Relaxed structures: I41/amd Sn(100) on P63/mmc Ti2AlN(0001)

5 cells of Sn(100) on 12 of Ti2AlN(0001), with [010] along [11-20]; the film is strained by +1.9% and −2.9% in the plane and +0.3% along its normal. The learned potential PET-MAD placed the film on the substrate, for up to three pairs of terminations. DFT then relaxed up to 6 Å on each side of the interface, with the rest of the substrate held and the rest of the film rigid, and the same atoms of each slab alone.

The interface (Al24N24Sn40Ti48), relaxed in r2SCAN+rVV10:
136
Lattice="-5.9503 0 0 0 -15.4592 0 0 0 35.84" pbc="T T F"
Al -5.949 -13.744 6.747
Al -2.974 -13.744 6.747
Al -4.462 -11.168 6.747
Al -1.486 -11.168 6.747
Al -5.949 -8.591 6.747
Al -2.974 -8.591 6.747
Al -4.462 -6.015 6.747
Al -1.486 -6.015 6.747
Al -5.949 -3.438 6.747
Al -2.974 -3.438 6.747
Al -4.462 -0.862 6.747
Al -1.486 -0.862 6.747
Ti -4.463 -14.601 8.975
Ti -1.488 -14.601 8.975
Ti -2.975 -12.025 8.975
Ti 0 -12.025 8.975
Ti -4.463 -9.448 8.975
Ti -1.488 -9.448 8.975
Ti -2.975 -6.872 8.975
Ti 0 -6.872 8.975
Ti -4.463 -4.295 8.975
Ti -1.488 -4.295 8.975
Ti -2.975 -1.719 8.975
Ti 0 -1.719 8.975
N -4.464 -12.882 10.146
N -1.489 -12.882 10.146
N -2.976 -10.305 10.146
N -0.001 -10.305 10.146
N -4.464 -7.729 10.146
N -1.489 -7.729 10.146
N -2.976 -5.152 10.146
N -0.001 -5.152 10.146
N -4.464 -2.576 10.146
N -1.489 -2.576 10.146
N -2.976 0.001 10.146
N -0.001 0.001 10.146
Ti -2.976 -13.741 11.307
Ti -0.001 -13.741 11.307
Ti -4.464 -11.165 11.307
Ti -1.489 -11.165 11.307
Ti -2.976 -8.588 11.307
Ti -0.001 -8.588 11.307
Ti -4.464 -6.012 11.307
Ti -1.489 -6.012 11.307
Ti -2.976 -3.435 11.307
Ti -0.001 -3.435 11.307
Ti -4.464 -0.859 11.307
Ti -1.489 -0.859 11.307
Al -4.463 -14.6 13.514
Al -1.488 -14.6 13.514
Al -2.975 -12.024 13.514
Al 0 -12.024 13.514
Al -4.463 -9.447 13.514
Al -1.488 -9.447 13.514
Al -2.975 -6.871 13.514
Al 0 -6.871 13.514
Al -4.463 -4.294 13.514
Al -1.488 -4.294 13.514
Al -2.975 -1.718 13.514
Al 0 -1.718 13.514
Ti -4.462 -11.174 15.749
Ti -2.971 -8.601 15.748
Ti -0.001 -8.601 15.745
Ti -4.457 -6.022 15.727
Ti -1.485 -6.023 15.731
Ti -5.949 -3.438 15.748
Ti -2.969 -3.437 15.742
Ti -5.947 -13.757 15.774
Ti -2.978 -13.76 15.776
Ti -1.489 -11.171 15.75
Ti -4.461 -0.861 15.777
Ti -1.485 -0.862 15.777
N -4.459 -12.888 16.941
N -1.481 -12.883 16.929
N -2.979 -10.302 16.899
N -0.01 -10.293 16.897
N -4.453 -7.74 16.878
N -1.482 -7.729 16.895
N -5.948 -5.167 16.886
N -2.974 -5.163 16.873
N -4.455 -2.588 16.917
N -1.476 -2.596 16.921
N -2.981 -0.013 16.964
N -0.007 -0.013 16.955
Ti -5.922 -6.879 18.044
Ti -4.465 -4.306 18.037
Ti -4.488 -14.604 18.145
Ti -1.499 -14.589 18.13
Ti -5.937 -11.992 18.068
Ti -2.962 -12.016 18.069
Ti -4.476 -9.444 18.096
Ti -1.512 -9.43 18.109
Ti -2.972 -6.859 18.062
Ti -1.487 -4.334 18.058
Ti -5.94 -1.746 18.106
Ti -2.952 -1.742 18.095
Sn -0.178 -13.444 20.446
Sn -3.166 -10.491 20.438
Sn -0.199 -10.337 20.439
Sn -4.368 -7.54 20.417
Sn -1.385 -7.08 20.414
Sn -3.041 -4.386 20.413
Sn -0.043 -3.847 20.401
Sn -4.353 -1.115 20.45
Sn -3.15 -13.583 20.451
Sn -1.397 -0.954 20.45
Sn -3.913 -7.417 23.342
Sn -3.405 -4.331 23.345
Sn -0.428 -4.053 23.336
Sn -3.415 -13.605 23.398
Sn -0.439 -13.405 23.389
Sn -3.444 -10.499 23.379
Sn -0.47 -10.262 23.382
Sn -0.932 -7.144 23.351
Sn -3.929 -1.244 23.39
Sn -0.957 -0.994 23.386
Sn -0.614 -15.21 26.268
Sn -3.587 -14.833 26.266
Sn -0.614 -12.118 26.268
Sn -3.587 -11.741 26.266
Sn -0.614 -9.026 26.268
Sn -3.587 -8.65 26.266
Sn -0.614 -5.934 26.268
Sn -3.587 -5.558 26.266
Sn -0.614 -2.843 26.268
Sn -3.587 -2.466 26.266
Sn -3.594 -13.538 29.042
Sn -0.622 -13.425 29.041
Sn -3.594 -10.446 29.042
Sn -0.622 -10.334 29.041
Sn -3.594 -7.354 29.042
Sn -0.622 -7.242 29.041
Sn -3.594 -4.263 29.042
Sn -0.622 -4.15 29.041
Sn -3.594 -1.171 29.042
Sn -0.622 -1.058 29.041

The strained slab of I41/amd Sn(100) alone (Sn40), relaxed in r2SCAN+rVV10:
40
Lattice="-5.9503 0 0 0 -15.4592 0 0 0 21.6" pbc="T T F"
Sn -3.514 -15.051 6.625
Sn -0.539 -15.022 6.625
Sn -3.514 -11.959 6.625
Sn -0.539 -11.93 6.625
Sn -3.514 -8.867 6.625
Sn -0.539 -8.838 6.625
Sn -3.514 -5.775 6.626
Sn -0.539 -5.746 6.624
Sn -3.515 -2.683 6.626
Sn -0.539 -2.654 6.625
Sn -3.513 -13.545 9.316
Sn -0.538 -13.441 9.315
Sn -3.513 -10.454 9.316
Sn -0.537 -10.35 9.315
Sn -3.513 -7.362 9.317
Sn -0.538 -7.258 9.315
Sn -3.513 -4.27 9.317
Sn -0.537 -4.166 9.315
Sn -3.513 -1.178 9.316
Sn -0.537 -1.074 9.315
Sn -0.542 -15.233 12.28
Sn -3.515 -14.856 12.278
Sn -0.542 -12.141 12.28
Sn -3.515 -11.764 12.278
Sn -0.542 -9.049 12.28
Sn -3.515 -8.673 12.278
Sn -0.542 -5.957 12.28
Sn -3.515 -5.581 12.278
Sn -0.542 -2.866 12.28
Sn -3.515 -2.489 12.278
Sn -3.521 -13.561 15.054
Sn -0.55 -13.448 15.053
Sn -3.521 -10.469 15.054
Sn -0.55 -10.357 15.053
Sn -3.521 -7.378 15.054
Sn -0.55 -7.265 15.053
Sn -3.521 -4.286 15.054
Sn -0.55 -4.173 15.053
Sn -3.521 -1.194 15.054
Sn -0.55 -1.081 15.053
